Relaxed structures: P-31c Ti6O(10-10) on Pm-3m LaAlO3(110)

2 cells of Ti6O(10-10) on 5 of LaAlO3(110), with [1-210] along [1-10]; the film is strained by +4.7% and +0.0% in the plane and −2.2% along its normal. The learned potential PET-MAD placed the film on the substrate, for up to three pairs of terminations. DFT then relaxed up to 6 Å on each side of the interface, with the rest of the substrate held and the rest of the film rigid, and the same atoms of each slab alone.

The strained slab of P-31c Ti6O(10-10) alone (12 O and 72 Ti atoms), relaxed in r2SCAN+rVV10:
84
Lattice="0 5.3384 0 -18.8742 0 0 0 0 25.6" pbc="T T F"
Ti -12.857 2.053 6.501
Ti -3.42 2.053 6.5
Ti -14.866 3.831 6.593
Ti -5.429 3.832 6.593
O -11.581 3.014 7.7
O -2.144 3.013 7.7
Ti -12.599 4.808 7.747
Ti -3.162 4.808 7.747
Ti -15.016 1.056 7.797
Ti -5.578 1.056 7.797
Ti -10.343 1.408 7.879
Ti -0.906 1.408 7.879
Ti -17.505 4.692 7.869
Ti -8.069 4.692 7.869
O -16.324 0.376 9.21
O -6.887 0.376 9.21
Ti -17.436 2.176 9.212
Ti -12.869 2.247 9.215
Ti -7.999 2.176 9.213
Ti -3.432 2.246 9.215
Ti -10.338 3.818 9.216
Ti -0.901 3.818 9.215
Ti -15.107 3.974 9.256
Ti -5.67 3.974 9.256
Ti -10.346 1.227 10.612
Ti -0.909 1.228 10.612
Ti -12.804 4.923 10.614
Ti -3.367 4.922 10.614
Ti -15.07 1.167 10.696
Ti -5.633 1.167 10.696
Ti -17.555 4.908 10.662
Ti -8.118 4.908 10.663
O -11.584 0.391 12.079
O -2.147 0.391 12.079
Ti -12.77 2.142 12.079
Ti -3.333 2.142 12.079
Ti -17.553 2.251 12.07
Ti -8.116 2.251 12.07
Ti -15.048 3.866 12.067
Ti -5.611 3.866 12.067
Ti -10.391 3.981 12.079
Ti -0.954 3.981 12.079
Ti -10.33 1.198 13.533
Ti -0.893 1.198 13.533
Ti -15.108 1.31 13.521
Ti -5.671 1.31 13.521
O -16.303 3.061 13.523
O -6.865 3.061 13.523
Ti -17.49 4.813 13.521
Ti -8.053 4.813 13.521
Ti -12.838 4.924 13.532
Ti -3.401 4.924 13.532
Ti -12.837 2.242 14.936
Ti -3.4 2.242 14.936
Ti -10.371 3.825 14.922
Ti -0.934 3.825 14.922
Ti -17.519 2.277 14.986
Ti -8.082 2.277 14.986
Ti -15.076 3.907 14.974
Ti -5.639 3.907 14.974
Ti -10.394 1.28 16.342
Ti -0.957 1.28 16.342
Ti -15.057 1.192 16.437
Ti -5.62 1.192 16.437
O -11.613 3.021 16.389
O -2.176 3.021 16.389
Ti -12.76 4.807 16.393
Ti -3.323 4.807 16.393
Ti -17.581 4.961 16.351
Ti -8.144 4.961 16.351
Ti -15.16 4.037 17.694
Ti -5.723 4.037 17.694
Ti -12.71 1.997 17.774
Ti -3.273 1.997 17.774
Ti -17.401 2.167 17.781
Ti -7.963 2.167 17.781
Ti -10.342 3.791 17.802
Ti -0.905 3.791 17.802
O -16.316 0.398 17.877
O -6.879 0.398 17.877
Ti -10.184 1.162 19.033
Ti -0.746 1.162 19.033
Ti -17.56 4.811 19.098
Ti -8.123 4.811 19.098
